Relaxed structures from a DFT study of S on C's site at the C core of the basal 90° Shockley partial in SiC (P63mc)

They can include metastable forms and reference structures, such as a clean host or a free molecule. Learned potentials proposed many of the starting structures, and made any amorphous part.

The defect in the dipole's cell (C447SSi448, charge -2), relaxed in r2SCAN:
896
Lattice="19.5527 -20.1928 -1.5565 17.7566 20.1928 1.5522 0 0 12.3107" pbc="T T T"
Si 8.975 -2.371 -0.135
C 17.567 -17.965 -0.018
Si 19.362 -17.344 -0.014
C 19.448 -15.448 -0.014
Si 15.937 -14.795 -0.015
Si 21.24 -14.826 -0.013
C 15.97 -12.905 -0.014
C 21.281 -12.92 -0.014
Si 14.207 -12.273 -0.013
Si 19.512 -12.288 -0.014
Si 24.853 -12.317 -0.017
C 14.207 -10.403 -0.013
C 19.522 -10.396 -0.014
C 24.866 -10.401 -0.014
Si 12.432 -9.79 -0.014
Si 17.744 -9.765 -0.013
Si 23.085 -9.759 -0.013
Si 28.433 -9.767 -0.015
C 12.42 -7.922 -0.019
C 17.725 -7.874 -0.013
C 23.079 -7.847 -0.012
C 28.442 -7.835 -0.01
Si 8.884 -7.342 -0.021
Si 14.177 -7.281 -0.014
Si 19.493 -7.241 -0.013
Si 24.86 -7.202 -0.01
Si 30.234 -7.211 -0.018
C 8.89 -5.494 -0.038
C 14.143 -5.408 -0.014
C 19.446 -5.353 -0.013
C 24.833 -5.288 -0.006
C 30.258 -5.292 -0.023
Si 10.65 -4.882 -0.011
Si 5.4 -4.797 -0.015
Si 15.886 -4.748 -0.013
Si 21.209 -4.708 -0.014
Si 32.078 -4.692 -0.014
Si 26.621 -4.621 0.028
C 10.661 -3.054 -0.006
C 5.466 -2.931 -0.013
C 15.799 -2.86 -0.013
C 21.102 -2.813 -0.018
C 32.155 -2.786 -0.02
Si 14.014 -2.255 -0.012
Si 3.763 -2.224 -0.003
Si 19.284 -2.198 -0.016
Si 24.649 -2.117 0.008
Si 30.37 -2.11 -0.032
C 13.857 -0.369 -0.016
C 3.892 -0.331 -0.01
C 19.094 -0.312 -0.019
C 35.981 -0.304 -0.013
C 26.567 -2.686 0.088
Si 5.739 0.25 0.07
Si 27.171 0.538 0.367
Si 9.554 0.27 1.088
C 8.076 -2.981 1.428
Si 25.084 0.536 1.4
C 8.98 2.088 1.433
C 20.217 -17.98 1.528
C 22.113 -15.466 1.527
C 16.801 -15.432 1.523
Si 23.918 -14.857 1.525
Si 18.582 -14.808 1.523
C 13.326 -12.882 1.526
C 18.621 -12.912 1.524
C 23.951 -12.94 1.524
Si 16.856 -12.28 1.524
Si 22.178 -12.298 1.525
C 11.551 -10.409 1.528
C 16.861 -10.398 1.525
C 22.192 -10.395 1.525
C 27.54 -10.413 1.524
Si 9.774 -9.802 1.529
Si 15.086 -9.774 1.526
Si 20.41 -9.763 1.526
Si 25.762 -9.76 1.525
C 9.769 -7.94 1.521
C 15.068 -7.895 1.525
C 20.395 -7.863 1.527
C 25.763 -7.835 1.528
Si 11.539 -7.33 1.526
Si 16.828 -7.256 1.526
Si 22.17 -7.228 1.527
Si 27.549 -7.192 1.533
C 11.529 -5.482 1.524
C 6.257 -5.445 1.523
C 16.784 -5.374 1.526
C 22.125 -5.333 1.527
C 27.557 -5.271 1.544
Si 8.025 -4.85 1.478
Si 13.258 -4.787 1.526
Si 18.536 -4.727 1.526
Si 23.896 -4.678 1.53
Si 29.383 -4.659 1.53
C 2.87 -2.866 1.538
C 13.203 -2.902 1.527
C 18.436 -2.836 1.524
C 23.784 -2.783 1.532
C 29.451 -2.761 1.53
Si 6.349 -2.254 1.509
Si 11.433 -2.314 1.52
Si 16.636 -2.216 1.528
Si 21.949 -2.176 1.528
Si 33.109 -2.175 1.524
C 6.407 -0.466 1.527
C 11.286 -0.418 1.514
C 1.296 -0.316 1.542
C 16.463 -0.331 1.522
C 21.709 -0.293 1.525
C 33.344 -0.282 1.496
Si 3.107 0.296 1.546
Si 14.656 0.283 1.535
Si 19.91 0.328 1.532
Si 35.145 0.335 1.519
Si 29.921 0.394 1.521
C 3.331 2.195 1.543
C 14.41 2.18 1.529
C 19.736 2.221 1.535
C 24.914 2.387 1.548
Si 5.168 2.795 1.537
Si 10.781 2.756 1.522
Si 16.169 2.823 1.533
Si 21.475 2.866 1.535
Si 31.854 2.894 1.54
C 5.238 4.703 1.538
C 10.693 4.659 1.528
C 16.079 4.716 1.536
C 21.402 4.751 1.542
C 31.918 4.78 1.54
Si 7.053 5.293 1.523
Si 12.475 5.311 1.537
Si 17.844 5.357 1.538
Si 23.15 5.407 1.549
Si 28.427 5.461 1.546
C 7.076 7.223 1.534
C 12.446 7.225 1.538
C 17.803 7.252 1.541
C 23.122 7.285 1.548
C 28.427 7.324 1.542
Si 10.654 7.844 1.538
Si 16.015 7.869 1.541
Si 21.344 7.891 1.544
Si 26.652 7.919 1.549
C 10.658 9.767 1.541
C 16.008 9.764 1.542
C 21.33 9.767 1.544
C 26.645 9.777 1.543
Si 14.229 10.398 1.542
Si 19.559 10.399 1.543
Si 24.869 10.39 1.544
C 14.249 12.306 1.545
C 19.57 12.287 1.544
C 24.867 12.254 1.542
Si 16.038 12.928 1.545
Si 21.346 12.905 1.543
C 16.088 14.822 1.547
C 21.381 14.781 1.544
Si 17.885 15.451 1.547
Si 16.242 17.994 1.548
Si 27.661 -2.095 1.604
C 30.079 2.288 1.555
Si 26.663 2.993 1.599
C 26.666 4.848 1.572
C 17.985 17.345 1.551
C 28.152 -0.24 1.735
S 8.848 -0.509 2.898
C 8.891 -5.468 3.042
Si 8.911 -2.579 3.018
Si 24.689 -2.121 3.04
C 30.811 -0.25 3.011
C 24.42 -0.237 2.997
Si 5.748 0.235 3.035
Si 22.564 0.36 3.044
Si 32.553 0.36 3.048
Si 7.933 2.677 3.013
C 7.958 4.62 3.041
C 17.563 -17.964 3.061
Si 19.358 -17.341 3.063
C 19.445 -15.446 3.063
Si 15.947 -14.78 3.063
Si 21.238 -14.824 3.063
C 15.976 -12.896 3.064
C 21.279 -12.92 3.063
Si 14.209 -12.274 3.067
Si 19.51 -12.288 3.063
Si 24.855 -12.318 3.059
C 14.208 -10.404 3.067
C 19.521 -10.396 3.065
C 24.868 -10.402 3.063
Si 12.434 -9.791 3.068
Si 17.743 -9.766 3.065
Si 23.086 -9.759 3.064
Si 28.433 -9.767 3.065
C 12.423 -7.926 3.067
C 17.724 -7.875 3.066
C 23.079 -7.847 3.065
C 28.442 -7.834 3.073
Si 8.886 -7.328 3.056
Si 14.178 -7.28 3.064
Si 19.492 -7.242 3.066
Si 24.861 -7.203 3.066
Si 30.234 -7.211 3.074
C 14.146 -5.41 3.063
C 19.443 -5.354 3.067
C 24.835 -5.292 3.066
C 30.26 -5.292 3.081
Si 10.667 -4.865 3.061
Si 5.413 -4.789 3.068
Si 15.885 -4.745 3.066
Si 21.205 -4.709 3.066
Si 32.084 -4.7 3.072
Si 26.623 -4.624 3.073
C 10.668 -3.016 3.058
C 5.493 -2.919 3.07
C 15.802 -2.858 3.065
C 21.093 -2.817 3.065
C 32.175 -2.805 3.075
C 26.575 -2.69 3.076
Si 3.78 -2.228 3.073
Si 14.013 -2.241 3.075
Si 19.276 -2.2 3.068
Si 30.408 -2.114 3.067
C 13.848 -0.36 3.052
C 3.916 -0.338 3.095
C 19.07 -0.316 3.065
C 35.976 -0.302 3.071
Si 11.99 0.21 3.117
Si 0.481 0.319 3.088
Si 17.268 0.308 3.073
C 6.057 2.139 3.056
C 11.697 2.123 3.066
C 17.082 2.203 3.073
C 22.361 2.247 3.077
C 32.703 2.255 3.072
C 27.525 2.378 3.145
Si 2.481 2.825 3.087
Si 13.469 2.78 3.076
Si 18.831 2.842 3.072
Si 24.074 2.931 3.098
Si 34.479 2.871 3.072
Si 29.275 3 3.09
C 13.39 4.684 3.074
C 18.748 4.731 3.077
C 24.034 4.802 3.099
C 29.299 4.852 3.08
Si 9.762 5.26 3.071
Si 15.163 5.334 3.078
Si 20.504 5.375 3.08
Si 25.785 5.448 3.106
Si 31.069 5.438 3.079
C 9.758 7.2 3.076
C 15.127 7.24 3.079
C 20.467 7.264 3.082
C 25.772 7.313 3.092
Si 7.979 7.853 3.073
Si 13.334 7.854 3.08
Si 18.686 7.88 3.08
Si 23.996 7.909 3.087
Si 29.311 7.923 3.082
C 13.332 9.764 3.082
C 18.673 9.766 3.081
C 23.985 9.773 3.083
Si 11.553 10.413 3.081
Si 16.899 10.399 3.081
Si 22.213 10.398 3.082
C 11.567 12.339 3.083
C 16.917 12.297 3.083
C 22.219 12.276 3.082
Si 13.365 12.947 3.082
Si 18.699 12.922 3.083
Si 23.993 12.883 3.079
C 13.406 14.848 3.083
C 18.747 14.809 3.085
Si 20.536 15.438 3.085
Si 15.217 15.465 3.085
C 15.315 17.363 3.085
Si 18.896 17.982 3.091
Si 27.873 0.565 3.439
Si 29.964 0.541 4.468
C 20.216 -17.976 4.6
Si 22.03 -17.361 4.602
C 22.112 -15.462 4.6
C 16.798 -15.433 4.601
Si 23.917 -14.854 4.597
Si 18.579 -14.808 4.602
C 13.323 -12.888 4.605
C 18.62 -12.911 4.602
C 23.951 -12.938 4.598
Si 16.856 -12.279 4.604
Si 22.178 -12.297 4.6
C 11.551 -10.409 4.606
C 16.86 -10.397 4.605
C 22.191 -10.394 4.602
C 27.539 -10.413 4.6
Si 9.775 -9.801 4.604
Si 15.085 -9.771 4.605
Si 20.41 -9.761 4.603
Si 25.762 -9.758 4.602
C 9.769 -7.941 4.595
C 15.066 -7.891 4.606
C 20.396 -7.861 4.604
C 25.762 -7.832 4.606
Si 11.535 -7.318 4.605
Si 16.827 -7.254 4.605
Si 22.172 -7.224 4.604
Si 27.545 -7.183 4.611
C 6.252 -5.46 4.604
C 11.524 -5.465 4.606
C 16.781 -5.372 4.607
C 22.131 -5.327 4.605
C 27.535 -5.247 4.623
Si 8.018 -4.875 4.597
Si 13.263 -4.784 4.606
Si 18.532 -4.726 4.606
Si 23.908 -4.671 4.603
Si 29.338 -4.609 4.606
C 8.051 -3.026 4.569
C 2.881 -2.862 4.618
C 13.211 -2.926 4.607
C 18.428 -2.835 4.607
C 23.818 -2.767 4.595
C 29.334 -2.633 4.601
Si 6.373 -2.27 4.601
Si 11.442 -2.272 4.612
Si 16.625 -2.216 4.611
Si 21.959 -2.173 4.598
Si 33.12 -2.176 4.605
C 11.38 -0.489 4.614
C 6.492 -0.374 4.625
C 1.329 -0.316 4.635
C 16.437 -0.332 4.616
C 21.708 -0.293 4.574
C 33.345 -0.283 4.603
Si 14.611 0.274 4.622
Si 19.906 0.327 4.595
Si 35.143 0.337 4.612
Si 25.124 0.387 4.596
C 8.782 2.098 4.594
C 3.356 2.189 4.63
C 14.407 2.176 4.615
C 19.729 2.22 4.61
C 24.961 2.285 4.629
C 30.137 2.391 4.618
Si 10.7 2.632 4.607
Si 5.203 2.765 4.625
Si 16.164 2.817 4.614
Si 21.467 2.866 4.612
Si 31.887 2.938 4.613
C 10.658 4.601 4.61
C 5.252 4.682 4.62
C 16.079 4.712 4.615
C 21.399 4.752 4.618
C 26.664 4.835 4.647
C 31.938 4.81 4.615
Si 7.064 5.28 4.599
Si 12.453 5.281 4.613
Si 17.844 5.355 4.616
Si 23.144 5.419 4.625
Si 28.426 5.45 4.629
C 7.08 7.216 4.608
C 12.437 7.21 4.616
C 17.803 7.252 4.618
C 23.117 7.293 4.624
C 28.427 7.317 4.623
Si 10.653 7.845 4.614
Si 16.016 7.869 4.618
Si 21.342 7.894 4.621
Si 26.653 7.919 4.628
C 10.658 9.768 4.618
C 16.008 9.765 4.619
C 21.329 9.77 4.62
C 26.645 9.777 4.62
Si 14.23 10.401 4.619
Si 19.559 10.401 4.62
Si 24.87 10.393 4.62
C 14.249 12.309 4.621
C 19.572 12.29 4.621
C 24.869 12.261 4.617
Si 16.039 12.93 4.621
Si 21.349 12.909 4.621
C 16.089 14.823 4.623
C 21.389 14.787 4.622
Si 17.888 15.453 4.625
C 17.989 17.348 4.63
Si 16.242 17.994 4.626
Si 27.383 -2.066 4.67
Si 3.161 0.295 4.653
Si 26.67 2.975 4.672
C 26.898 -0.234 4.796
Si 8.253 0.288 4.754
C 17.564 -17.964 6.133
Si 19.358 -17.34 6.136
C 19.446 -15.445 6.139
Si 15.937 -14.794 6.14
Si 21.238 -14.821 6.138
C 15.969 -12.904 6.142
C 21.28 -12.918 6.139
Si 14.206 -12.272 6.143
Si 19.511 -12.287 6.14
Si 24.851 -12.31 6.137
C 14.206 -10.402 6.143
C 19.521 -10.395 6.142
C 24.865 -10.397 6.14
Si 12.431 -9.787 6.146
Si 17.743 -9.764 6.143
Si 23.085 -9.757 6.141
Si 28.433 -9.766 6.14
C 12.417 -7.919 6.147
C 17.725 -7.873 6.144
C 23.078 -7.845 6.143
C 28.442 -7.835 6.145
Si 8.888 -7.344 6.135
Si 14.175 -7.276 6.147
Si 19.493 -7.24 6.143
Si 24.86 -7.201 6.145
Si 30.233 -7.21 6.137
C 8.893 -5.501 6.124
C 19.444 -5.352 6.144
C 24.833 -5.288 6.149
C 30.258 -5.292 6.132
Si 5.41 -4.8 6.143
Si 10.64 -4.834 6.137
Si 15.879 -4.743 6.147
Si 21.207 -4.707 6.143
Si 32.077 -4.692 6.141
C 10.623 -2.988 6.136
C 5.49 -2.915 6.145
C 21.099 -2.812 6.139
C 32.154 -2.786 6.134
Si 8.883 -2.359 6.1
Si 13.995 -2.24 6.149
Si 19.278 -2.197 6.144
Si 30.37 -2.11 6.122
C 8.855 -0.587 6.076
C 19.078 -0.312 6.146
C 24.242 -0.262 6.099
C 35.988 -0.304 6.143
C 30.63 -0.217 6.074
Si 11.957 0.208 6.135
Si 22.499 0.351 6.123
Si 32.483 0.371 6.118
C 22.353 2.246 6.146
Si 13.463 2.778 6.149
Si 9.764 5.271 6.147
Si 7.978 7.854 6.15
C 14.139 -5.406 6.151
Si 26.62 -4.621 6.183
C 15.79 -2.856 6.152
C 26.567 -2.686 6.243
Si 3.784 -2.233 6.164
Si 24.648 -2.117 6.163
C 13.816 -0.361 6.188
C 4.016 -0.345 6.22
Si 0.479 0.322 6.157
Si 17.259 0.308 6.156
C 6.09 2.136 6.196
C 11.693 2.122 6.15
C 17.079 2.203 6.155
C 32.689 2.257 6.15
C 27.515 2.355 6.223
Si 7.946 2.741 6.162
Si 18.831 2.84 6.152
Si 24.069 2.936 6.151
Si 29.267 2.949 6.172
Si 34.473 2.869 6.151
C 7.953 4.658 6.152
C 13.388 4.683 6.153
C 18.748 4.729 6.156
C 24.032 4.804 6.157
C 29.293 4.821 6.166
Si 15.161 5.332 6.152
Si 20.504 5.374 6.157
Si 25.784 5.446 6.179
Si 31.062 5.427 6.157
C 9.76 7.207 6.152
C 15.127 7.238 6.155
C 20.467 7.263 6.159
C 25.771 7.312 6.168
Si 13.335 7.853 6.153
Si 18.685 7.879 6.158
Si 23.996 7.908 6.163
Si 29.311 7.924 6.16
C 13.334 9.762 6.156
C 18.673 9.766 6.159
C 23.985 9.773 6.159
Si 11.555 10.408 6.158
Si 16.899 10.399 6.159
Si 22.212 10.395 6.159
C 11.573 12.328 6.161
C 16.917 12.297 6.16
C 22.216 12.272 6.159
Si 13.367 12.945 6.162
Si 18.7 12.922 6.16
Si 23.99 12.874 6.158
C 13.412 14.845 6.165
C 18.749 14.81 6.162
Si 20.539 15.439 6.162
Si 15.22 15.464 6.163
C 15.322 17.362 6.165
Si 18.905 17.983 6.171
Si 5.918 0.218 6.281
Si 27.172 0.539 6.522
Si 9.344 0.208 7.547
C 8.04 -3.08 7.617
C 33.34 -0.282 7.648
Si 25.085 0.536 7.554
C 8.963 2.12 7.648
C 20.207 -17.976 7.676
Si 22.02 -17.357 7.679
C 22.107 -15.458 7.677
C 16.801 -15.431 7.678
Si 18.581 -14.807 7.678
Si 23.911 -14.847 7.675
C 13.326 -12.882 7.682
C 18.621 -12.911 7.679
C 23.949 -12.933 7.676
Si 16.856 -12.28 7.679
Si 22.176 -12.295 7.679
C 11.55 -10.411 7.684
C 16.861 -10.398 7.68
C 22.19 -10.393 7.68
C 27.539 -10.409 7.68
Si 9.775 -9.802 7.684
Si 15.086 -9.773 7.682
Si 20.409 -9.762 7.681
Si 25.761 -9.757 7.68
C 9.767 -7.942 7.679
C 15.068 -7.893 7.682
C 20.395 -7.862 7.682
C 25.763 -7.833 7.683
Si 11.529 -7.308 7.683
Si 16.828 -7.254 7.682
Si 22.17 -7.227 7.682
Si 27.549 -7.192 7.688
C 6.244 -5.468 7.683
C 11.506 -5.447 7.684
C 16.782 -5.371 7.684
C 22.125 -5.332 7.683
C 27.557 -5.271 7.699
Si 8.019 -4.895 7.658
Si 13.24 -4.772 7.682
Si 18.533 -4.725 7.683
Si 23.897 -4.678 7.685
Si 29.383 -4.659 7.685
C 2.872 -2.872 7.694
C 13.164 -2.888 7.69
C 18.428 -2.833 7.684
C 23.785 -2.783 7.687
C 29.451 -2.761 7.685
Si 6.364 -2.36 7.713
Si 11.378 -2.282 7.677
Si 16.622 -2.213 7.688
Si 21.949 -2.175 7.682
Si 33.107 -2.175 7.676
C 11.158 -0.404 7.737
C 1.311 -0.316 7.696
C 16.425 -0.328 7.706
C 21.709 -0.293 7.679
Si 3.124 0.301 7.71
Si 14.591 0.281 7.719
Si 19.91 0.329 7.686
Si 35.139 0.336 7.668
Si 29.92 0.394 7.676
C 3.333 2.197 7.7
C 14.396 2.179 7.7
C 19.736 2.222 7.689
C 30.079 2.288 7.71
C 24.914 2.387 7.703
Si 10.755 2.749 7.68
Si 5.17 2.789 7.703
Si 16.16 2.819 7.693
Si 21.475 2.867 7.69
Si 31.853 2.895 7.695
C 5.24 4.7 7.694
C 10.691 4.661 7.691
C 16.075 4.713 7.693
C 21.402 4.751 7.697
C 26.667 4.848 7.727
C 31.918 4.78 7.695
Si 7.05 5.311 7.681
Si 12.471 5.309 7.691
Si 17.842 5.355 7.694
Si 23.15 5.407 7.704
Si 28.427 5.461 7.702
C 7.074 7.235 7.689
C 12.446 7.225 7.694
C 17.802 7.251 7.696
C 23.122 7.285 7.702
C 28.427 7.323 7.698
Si 10.655 7.846 7.693
Si 16.014 7.867 7.695
Si 21.344 7.89 7.698
Si 26.652 7.921 7.704
C 10.658 9.769 7.697
C 16.007 9.763 7.697
C 21.33 9.766 7.697
C 26.645 9.779 7.698
Si 14.229 10.398 7.697
Si 19.559 10.399 7.697
Si 24.869 10.39 7.698
C 14.249 12.306 7.7
C 19.571 12.288 7.699
C 24.868 12.254 7.696
Si 16.039 12.928 7.7
Si 21.348 12.905 7.699
C 16.09 14.822 7.701
C 21.386 14.784 7.7
Si 17.888 15.45 7.702
C 17.99 17.345 7.705
Si 16.246 17.994 7.702
Si 27.661 -2.095 7.759
Si 26.664 2.993 7.754
C 28.152 -0.24 7.89
C 6.696 -0.531 7.958
C 8.236 -0.534 8.789
Si 8.786 -2.357 9.123
C 17.561 -17.965 9.215
Si 19.355 -17.342 9.217
C 19.445 -15.446 9.218
Si 15.948 -14.781 9.219
Si 21.236 -14.822 9.218
C 15.976 -12.896 9.22
C 21.279 -12.918 9.218
Si 14.208 -12.274 9.222
Si 19.51 -12.287 9.219
Si 24.852 -12.314 9.215
C 14.207 -10.403 9.221
C 19.521 -10.395 9.22
C 24.866 -10.399 9.219
Si 12.432 -9.788 9.22
Si 17.743 -9.766 9.22
Si 23.085 -9.758 9.219
Si 28.433 -9.765 9.221
C 12.419 -7.921 9.216
C 17.725 -7.875 9.22
C 23.079 -7.846 9.221
C 28.441 -7.834 9.228
Si 8.884 -7.34 9.218
Si 14.175 -7.277 9.217
Si 19.493 -7.242 9.221
Si 24.861 -7.202 9.222
Si 30.234 -7.21 9.229
C 8.88 -5.492 9.21
C 14.138 -5.404 9.216
C 19.444 -5.353 9.221
C 24.836 -5.291 9.221
C 30.26 -5.292 9.237
Si 5.4 -4.815 9.232
Si 10.615 -4.822 9.211
Si 15.879 -4.743 9.22
Si 21.206 -4.709 9.221
Si 32.084 -4.7 9.227
Si 26.624 -4.624 9.228
C 5.468 -2.945 9.246
C 10.566 -2.936 9.219
C 15.782 -2.852 9.224
C 21.095 -2.817 9.22
C 32.174 -2.805 9.229
C 26.576 -2.691 9.231
Si 3.763 -2.246 9.237
Si 13.984 -2.243 9.227
Si 19.278 -2.199 9.221
Si 24.69 -2.121 9.195
Si 30.408 -2.114 9.222
C 19.075 -0.314 9.218
C 30.81 -0.251 9.166
C 35.963 -0.302 9.216
C 24.423 -0.237 9.151
Si 0.46 0.323 9.227
Si 17.276 0.312 9.225
Si 22.568 0.361 9.197
Si 32.552 0.36 9.202
C 6.045 2.136 9.23
C 11.675 2.123 9.246
C 17.087 2.207 9.227
C 22.363 2.248 9.231
C 32.702 2.255 9.227
Si 7.929 2.722 9.165
Si 13.462 2.778 9.238
Si 18.835 2.845 9.226
Si 34.478 2.871 9.226
Si 29.275 3 9.245
C 7.944 4.65 9.202
C 13.383 4.681 9.233
C 18.749 4.733 9.231
C 29.299 4.851 9.236
Si 9.755 5.273 9.223
Si 15.16 5.332 9.233
Si 20.505 5.376 9.234
Si 31.069 5.438 9.234
C 9.757 7.207 9.232
C 15.125 7.238 9.235
C 20.467 7.264 9.237
C 25.772 7.313 9.247
Si 7.976 7.859 9.23
Si 13.333 7.855 9.235
Si 18.686 7.879 9.235
Si 23.996 7.908 9.241
Si 29.311 7.922 9.238
C 13.332 9.765 9.237
C 18.673 9.766 9.236
C 23.984 9.771 9.237
Si 11.552 10.414 9.236
Si 16.899 10.398 9.236
Si 22.211 10.392 9.237
C 11.567 12.34 9.239
C 16.916 12.296 9.238
C 22.212 12.267 9.237
Si 13.364 12.947 9.237
Si 18.698 12.919 9.238
Si 23.986 12.868 9.235
C 13.406 14.848 9.237
C 18.746 14.806 9.24
Si 20.534 15.431 9.241
Si 15.216 15.465 9.239
C 15.313 17.363 9.237
Si 18.898 17.98 9.244
C 13.733 -0.362 9.279
C 3.921 -0.347 9.252
Si 5.722 0.235 9.312
Si 11.847 0.219 9.308
C 27.526 2.378 9.3
Si 24.075 2.932 9.252
C 24.035 4.803 9.254
Si 25.785 5.448 9.261
Si 27.874 0.565 9.595
Si 8.264 0.206 10.527
Si 29.964 0.541 10.624
Si 11.531 -7.317 10.75
C 11.512 -5.457 10.743
Si 8.015 -4.858 10.739
C 8.04 -3 10.713
C 23.82 -2.768 10.75
C 21.715 -0.293 10.726
Si 19.917 0.329 10.744
C 8.772 2.078 10.697
C 20.211 -17.978 10.755
Si 22.023 -17.361 10.758
C 22.109 -15.461 10.756
C 16.8 -15.434 10.758
Si 18.581 -14.81 10.759
Si 23.913 -14.849 10.754
C 13.323 -12.889 10.761
C 18.621 -12.912 10.759
C 23.949 -12.935 10.754
Si 16.857 -12.28 10.76
Si 22.177 -12.296 10.757
C 11.551 -10.41 10.759
C 16.861 -10.398 10.76
C 22.191 -10.394 10.758
C 27.539 -10.413 10.757
Si 9.775 -9.805 10.761
Si 15.086 -9.772 10.759
Si 20.41 -9.761 10.759
Si 25.761 -9.758 10.758
C 9.769 -7.946 10.755
C 15.067 -7.891 10.757
C 20.397 -7.861 10.759
C 25.762 -7.832 10.761
Si 16.828 -7.255 10.758
Si 22.173 -7.225 10.76
Si 27.545 -7.183 10.767
C 6.252 -5.464 10.763
C 16.782 -5.372 10.758
C 22.133 -5.327 10.76
C 27.535 -5.247 10.779
Si 13.253 -4.794 10.756
Si 18.534 -4.726 10.759
Si 23.909 -4.671 10.759
Si 29.338 -4.609 10.762
C 2.86 -2.87 10.771
C 13.192 -2.917 10.76
C 18.43 -2.835 10.759
C 29.334 -2.633 10.757
Si 11.417 -2.365 10.775
Si 6.346 -2.289 10.786
Si 16.629 -2.216 10.759
Si 21.963 -2.173 10.751
Si 33.118 -2.176 10.76
Si 27.383 -2.067 10.826
C 1.284 -0.315 10.764
C 16.449 -0.329 10.759
C 33.343 -0.283 10.757
Si 3.086 0.305 10.78
Si 14.639 0.287 10.763
Si 35.14 0.336 10.764
Si 25.125 0.386 10.752
C 3.329 2.199 10.771
C 14.419 2.182 10.766
C 19.734 2.222 10.763
C 24.961 2.285 10.784
C 30.137 2.391 10.773
Si 10.682 2.672 10.757
Si 5.172 2.793 10.776
Si 16.176 2.825 10.766
Si 21.471 2.867 10.767
Si 31.888 2.937 10.769
Si 26.67 2.975 10.828
C 10.652 4.615 10.767
C 5.24 4.701 10.767
C 16.081 4.716 10.77
C 21.4 4.753 10.773
C 26.664 4.834 10.803
C 31.938 4.809 10.771
Si 7.054 5.292 10.756
Si 12.452 5.288 10.769
Si 17.846 5.358 10.771
Si 23.145 5.42 10.78
Si 28.427 5.449 10.785
C 7.076 7.224 10.767
C 12.436 7.213 10.771
C 17.804 7.253 10.774
C 23.118 7.293 10.78
C 28.427 7.316 10.778
Si 10.651 7.848 10.771
Si 16.016 7.869 10.773
Si 21.342 7.893 10.776
Si 26.653 7.918 10.783
C 10.657 9.77 10.774
C 16.008 9.764 10.774
C 21.328 9.767 10.776
C 26.645 9.776 10.776
Si 14.229 10.401 10.774
Si 19.557 10.398 10.776
Si 24.869 10.388 10.776
C 14.248 12.309 10.776
C 19.568 12.285 10.777
C 24.867 12.253 10.774
Si 16.038 12.929 10.776
Si 21.344 12.9 10.777
C 16.087 14.822 10.777
C 21.378 14.775 10.78
Si 17.884 15.45 10.778
C 17.982 17.346 10.779
Si 16.237 17.994 10.777
C 6.504 -0.396 10.859
C 11.051 -0.533 10.953
C 26.898 -0.234 10.952
C 9.504 -0.549 11.662
C 30.632 -0.217 12.231
C 24.243 -0.263 12.255
Si 12.07 0.216 12.32
Si 0.468 0.32 12.311
Si 17.285 0.312 12.297
Si 22.5 0.35 12.279
Si 32.486 0.371 12.276
C 11.706 2.116 12.285
C 6.043 2.157 12.319
C 17.089 2.206 12.304
C 22.353 2.246 12.302
C 32.691 2.256 12.307
Si 7.916 2.703 12.269
Si 13.482 2.79 12.298
Si 18.838 2.843 12.306
Si 24.069 2.936 12.306
Si 29.267 2.948 12.328
Si 34.475 2.867 12.309
C 7.947 4.638 12.296
C 13.389 4.688 12.306
C 18.751 4.732 12.31
C 24.032 4.804 12.312
C 29.293 4.821 12.322
Si 9.753 5.271 12.303
Si 15.165 5.336 12.307
Si 20.507 5.375 12.313
Si 25.784 5.446 12.335
Si 31.063 5.427 12.312
C 9.757 7.205 12.308
C 15.127 7.24 12.311
C 20.468 7.264 12.315
C 25.771 7.311 12.323
Si 7.976 7.855 12.308
Si 13.335 7.854 12.309
Si 18.686 7.88 12.314
Si 23.996 7.907 12.319
Si 29.311 7.923 12.314
C 13.334 9.762 12.312
C 18.673 9.766 12.315
C 23.985 9.771 12.316
Si 11.555 10.409 12.314
Si 16.898 10.399 12.314
Si 22.212 10.394 12.315
C 11.573 12.328 12.317
C 16.915 12.296 12.316
C 22.216 12.27 12.315
Si 13.367 12.945 12.317
Si 18.697 12.92 12.316
Si 23.991 12.872 12.314
C 13.412 14.845 12.32
C 18.742 14.806 12.318
Si 20.529 15.433 12.319
Si 15.219 15.464 12.318
C 15.321 17.362 12.319
Si 18.888 17.981 12.32
C 27.515 2.355 12.379
